Relaxed structures: Pm-3m MgAu(110) on Pm-3m YZn(100)

5 cells of MgAu(110) on 6 of YZn(100), with [1-1-2] along [012]; the film is strained by +3.6% and −2.3% in the plane and +0.6% along its normal. The learned potential PET-MAD placed the film on the substrate, for up to three pairs of terminations. DFT then relaxed up to 6 Å on each side of the interface, with the rest of the substrate held and the rest of the film rigid, and the same atoms of each slab alone.

The interface (25 Au, 25 Mg, 24 Y and 24 Zn atoms), relaxed in r2SCAN+rVV10:
98
Lattice="3.5529 7.1059 0 -7.1059 7.1059 0 0 0 38.4" pbc="T T F"
Zn -1.776 5.325 7.069
Zn 1.777 5.325 7.069
Zn -5.329 8.879 7.069
Zn -1.776 8.879 7.069
Zn 1.777 8.879 7.069
Zn -1.776 12.431 7.069
Y -0.002 3.548 8.672
Y -3.555 7.101 8.672
Y -0.002 7.101 8.672
Y 3.551 7.101 8.672
Y -3.555 10.654 8.672
Y -0.002 10.654 8.672
Zn -1.774 1.778 10.463
Zn -5.327 5.331 10.463
Zn -1.774 5.331 10.463
Zn 1.779 5.331 10.463
Zn -5.327 8.884 10.463
Zn -1.774 8.884 10.463
Y 0 0 12.227
Y -3.553 3.553 12.227
Y 0 3.553 12.227
Y -3.553 7.106 12.227
Y 0 7.106 12.227
Y -3.553 10.659 12.227
Zn -1.776 1.776 14.004
Zn -5.329 5.329 14.004
Zn -1.776 5.329 14.004
Zn 1.777 5.329 14.004
Zn -5.329 8.882 14.004
Zn -1.776 8.882 14.004
Y 3.551 7.103 15.749
Y 0.002 10.654 15.724
Y 0.014 3.537 15.782
Y -3.565 7.095 15.775
Y 0.008 7.11 15.78
Y -3.564 10.666 15.782
Zn -1.804 12.433 17.449
Zn -1.752 1.757 17.46
Zn -1.74 5.298 17.494
Zn -1.817 8.897 17.503
Zn 1.759 5.327 17.61
Zn -5.31 8.873 17.604
Y -0.008 10.645 19.144
Y -3.467 7.005 19.323
Y -7.091 7.098 19.268
Y -0.081 7.166 19.342
Y -0.021 3.528 19.373
Y -3.551 10.659 19.38
Au -5.204 5.322 20.974
Au 1.644 8.85 20.954
Au -1.782 7.033 21.8
Mg -1.383 9.747 22.029
Au 0.481 2.765 22.127
Mg -2.211 4.34 22.058
Mg 0.745 5.644 22.12
Mg -4.323 8.399 22.12
Au -4.027 11.291 22.155
Mg -3.583 14.143 22.338
Mg -1.128 2.074 24.335
Mg -3.213 6.352 24.347
Mg -0.378 7.732 24.334
Mg -2.454 12.014 24.343
Au -0.766 4.901 24.413
Au -2.827 9.195 24.406
Au -0.02 10.589 24.381
Au 2.084 6.293 24.478
Au -5.681 7.791 24.475
Mg -5.35 10.592 24.465
Au 0.344 2.762 26.709
Mg -2.144 4.183 26.709
Au -4.631 5.604 26.709
Mg 0.699 5.604 26.709
Au -1.788 7.025 26.709
Mg -4.275 8.446 26.709
Au 1.054 8.446 26.709
Mg -1.433 9.867 26.709
Au -3.92 11.289 26.709
Mg -3.565 14.131 26.709
Mg -1.077 2.053 29.024
Au -0.725 4.892 29.01
Mg -3.208 6.316 29.024
Au 2.118 6.313 29.01
Au -5.699 7.734 29.01
Mg -0.366 7.737 29.024
Au -2.857 9.155 29.01
Mg -5.34 10.58 29.024
Au -0.014 10.576 29.01
Mg -2.498 12.001 29.024
Au 0.348 2.757 31.245
Au -4.627 5.6 31.245
Au -1.784 7.021 31.245
Au 1.058 8.442 31.245
Au -3.916 11.284 31.245
Mg -2.141 4.18 31.347
Mg 0.701 5.601 31.347
Mg -4.273 8.444 31.347
Mg -1.431 9.865 31.347
Mg -3.562 14.129 31.347

The strained slab of Pm-3m MgAu(110) alone (25 Au and 25 Mg atoms), relaxed in r2SCAN+rVV10:
50
Lattice="3.5529 7.1059 0 -7.1059 7.1059 0 0 0 22.4" pbc="T T F"
Mg -2.143 4.17 6.545
Mg 0.7 5.591 6.545
Mg -4.274 8.433 6.545
Mg -1.432 9.854 6.545
Mg -3.564 14.118 6.545
Au 0.345 2.748 6.646
Au -4.63 5.59 6.646
Au -1.787 7.012 6.646
Au 1.055 8.433 6.646
Au -3.919 11.275 6.646
Mg -1.078 2.039 8.89
Au -0.722 4.881 8.894
Mg -3.209 6.303 8.89
Au 2.12 6.302 8.894
Au -5.697 7.723 8.894
Mg -0.367 7.724 8.89
Au -2.854 9.145 8.894
Mg -5.341 10.566 8.89
Au -0.012 10.566 8.894
Mg -2.499 11.988 8.89
Au 0.343 2.75 11.2
Mg -2.144 4.171 11.2
Au -4.631 5.593 11.2
Mg 0.698 5.593 11.2
Au -1.789 7.014 11.2
Mg -4.276 8.435 11.2
Au 1.054 8.435 11.2
Mg -1.433 9.856 11.2
Au -3.92 11.277 11.2
Mg -3.565 14.12 11.2
Mg -1.077 2.041 13.515
Au -0.725 4.88 13.501
Mg -3.209 6.305 13.515
Au 2.117 6.302 13.501
Au -5.699 7.723 13.501
Mg -0.366 7.726 13.515
Au -2.857 9.144 13.501
Mg -5.341 10.568 13.515
Au -0.015 10.565 13.501
Mg -2.498 11.989 13.515
Au 0.347 2.746 15.736
Au -4.627 5.588 15.736
Au -1.785 7.009 15.736
Au 1.058 8.431 15.736
Au -3.916 11.273 15.736
Mg -2.142 4.169 15.838
Mg 0.701 5.59 15.838
Mg -4.273 8.432 15.838
Mg -1.431 9.854 15.838
Mg -3.563 14.117 15.838

The interface (25 Au, 25 Mg, 24 Y and 24 Zn atoms), relaxed in r2SCAN+rVV10:
98
Lattice="3.5529 7.1059 0 -7.1059 7.1059 0 0 0 38.4" pbc="T T F"
Y -0.003 3.548 7.526
Y -3.556 7.101 7.526
Y -0.003 7.101 7.526
Y 3.55 7.101 7.526
Y -3.556 10.654 7.526
Y -0.003 10.654 7.526
Zn -1.778 5.329 9.157
Zn 1.775 5.329 9.157
Zn -5.331 8.882 9.157
Zn -1.778 8.882 9.157
Zn 1.775 8.882 9.157
Zn -1.778 12.435 9.157
Y -0.001 0 10.999
Y -3.553 3.553 10.999
Y 0 3.553 10.999
Y -3.554 7.106 10.999
Y 0 7.106 10.999
Y -3.553 10.659 10.999
Zn -1.776 1.776 12.756
Zn -5.329 5.329 12.756
Zn -1.776 5.329 12.756
Zn 1.777 5.329 12.756
Zn -5.329 8.882 12.756
Zn -1.776 8.882 12.756
Y 0 0 14.533
Y -3.553 3.553 14.533
Y 0 3.553 14.533
Y -3.553 7.106 14.533
Y 0 7.106 14.533
Y -3.553 10.659 14.533
Zn -1.785 9.083 16.308
Zn -1.798 12.276 16.261
Zn -1.738 1.967 16.398
Zn -1.748 5.031 16.391
Zn 1.754 5.135 16.386
Zn -5.357 9.23 16.456
Y -3.57 7.124 17.561
Y -0.057 6.991 17.896
Y -7.041 7.222 18.02
Y -0.054 10.562 18.248
Y -3.494 10.924 18.364
Y -0.009 3.548 18.664
Zn -2.061 8.473 19.518
Zn -2.19 5.623 19.551
Zn -4.759 8.675 19.569
Zn -4.894 5.903 19.697
Zn 1.588 8.475 19.682
Zn 1.729 5.786 19.751
Au 1.529 3.667 21.293
Au -3.234 12.51 21.254
Au -0.395 8.659 21.438
Au -1.324 3.079 21.474
Au -3.285 7.048 21.57
Mg -3.831 4.285 21.673
Mg -0.629 5.709 21.666
Mg -6.041 8.138 21.741
Mg -3.024 9.826 21.709
Mg 1.898 7.202 22.016
Mg 0.16 3.445 23.869
Au -2.279 4.92 23.926
Mg -4.785 6.291 23.914
Mg -1.945 7.774 23.901
Mg -4.14 11.97 23.885
Au -4.489 9.146 23.955
Mg 0.852 9.238 23.958
Au -1.636 10.611 24.015
Au -0.126 0.565 24.126
Au 0.47 6.326 24.098
Au -1.278 2.799 26.283
Mg -3.765 4.22 26.283
Au 1.565 4.22 26.283
Mg -0.922 5.641 26.283
Au -3.409 7.062 26.283
Mg 1.92 7.062 26.283
Mg -5.897 8.483 26.283
Au -0.567 8.483 26.283
Mg -3.054 9.904 26.283
Au -2.699 12.747 26.283
Au -0.214 0.665 28.584
Mg 0.144 3.511 28.598
Au -2.346 4.929 28.584
Mg -4.83 6.353 28.598
Au 0.496 6.35 28.584
Mg -1.987 7.774 28.598
Au -4.478 9.192 28.584
Mg 0.855 9.195 28.598
Au -1.635 10.614 28.584
Mg -4.119 12.038 28.598
Au -1.274 2.794 30.819
Au 1.569 4.215 30.819
Au -3.406 7.058 30.819
Au -0.563 8.479 30.819
Au -2.695 12.743 30.819
Mg -3.763 4.217 30.921
Mg -0.92 5.638 30.921
Mg 1.922 7.06 30.921
Mg -5.894 8.481 30.921
Mg -3.052 9.902 30.921
